Relaxed point defects in GaBe2Si2N5 (Cc)

Each is one defect in a periodic cell, named by the atoms that it adds and removes. Nearby atoms may have rearranged, and its site needn't be the most stable one. Unless it was free, the lattice is the bulk crystal's, which may come from another functional.

One interstitial H atom (Be16Ga8HN40Si16, net moment 1 μB), relaxed in r2SCAN with the lattice free:
81
Lattice="-7.3686 2.5398 -4.774 0.0174 5.0786 -9.5497 0.0355 0.0062 -19.096" pbc="T T T"
N -5.715 6.825 -31.652
N -4.394 5.879 -29.276
Be -5.796 6.822 -28.616
N -4.4 4.287 -26.887
N -1.564 4.321 -26.878
N -5.733 6.826 -26.876
Si -4.397 5.939 -26.274
Ga -7.293 5.98 -26.251
N -5.725 3.342 -24.495
N -4.399 5.877 -24.502
N -2.936 3.38 -24.448
N -0.017 3.512 -24.323
Ga -7.291 4.186 -23.878
Si -4.389 4.222 -23.884
Si -1.524 4.207 -23.865
Be -5.806 6.823 -23.843
N -2.94 1.704 -22.062
N -4.399 4.29 -22.114
N -1.573 4.299 -22.106
N -5.733 6.826 -22.103
N -0.024 1.572 -21.939
Be -5.799 3.343 -21.46
Be -3.002 3.391 -21.492
Si -4.396 5.943 -21.495
Ga -7.295 5.974 -21.481
N -1.577 0.791 -19.725
N -5.739 3.342 -19.715
N -2.944 3.388 -19.679
N -4.407 5.878 -19.725
N -0.027 3.517 -19.555
Be -3.011 1.697 -19.116
Ga -7.301 4.183 -19.08
Si -4.399 4.223 -19.111
Si -1.533 4.227 -19.108
Be -5.806 6.822 -19.064
N -1.577 4.325 -17.357
N -2.976 1.685 -17.323
N -4.413 4.29 -17.339
N -5.743 6.821 -17.327
N 0.006 1.549 -17.19
Si -1.533 0.903 -16.698
Be -5.819 3.344 -16.677
Be -3.016 3.391 -16.737
Si -4.402 5.945 -16.721
Ga -7.308 5.981 -16.696
H -1.587 2.578 -16.026
N -4.419 5.876 -14.951
N -1.584 0.765 -14.93
N -5.753 3.343 -14.938
N -2.963 3.39 -14.877
N -0.026 3.523 -14.764
Be -3.022 1.689 -14.312
Ga -7.317 4.19 -14.311
Si -4.421 4.227 -14.327
Si -1.54 4.227 -14.312
Be -5.822 6.821 -14.293
N -4.425 4.287 -12.559
N -1.589 4.301 -12.557
N -2.959 1.702 -12.511
N -0.041 1.572 -12.386
Si -1.547 0.866 -11.937
Be -5.827 3.345 -11.903
Be -3.02 3.389 -11.94
Si -4.415 5.941 -11.947
Ga -7.322 5.99 -11.927
N -1.594 0.79 -10.18
N -5.755 3.337 -10.166
N -2.96 3.385 -10.124
N -0.047 3.518 -10
Be -3.023 1.699 -9.556
Si -4.417 4.219 -9.561
Ga -7.318 4.18 -9.541
Si -1.552 4.226 -9.54
N -2.966 1.707 -7.738
N -0.049 1.579 -7.613
Si -1.554 0.874 -7.163
Be -3.025 3.394 -7.17
Be -5.831 3.338 -7.134
N -1.602 0.783 -5.402
Be -3.035 1.693 -4.782
Si -1.566 0.864 -2.386
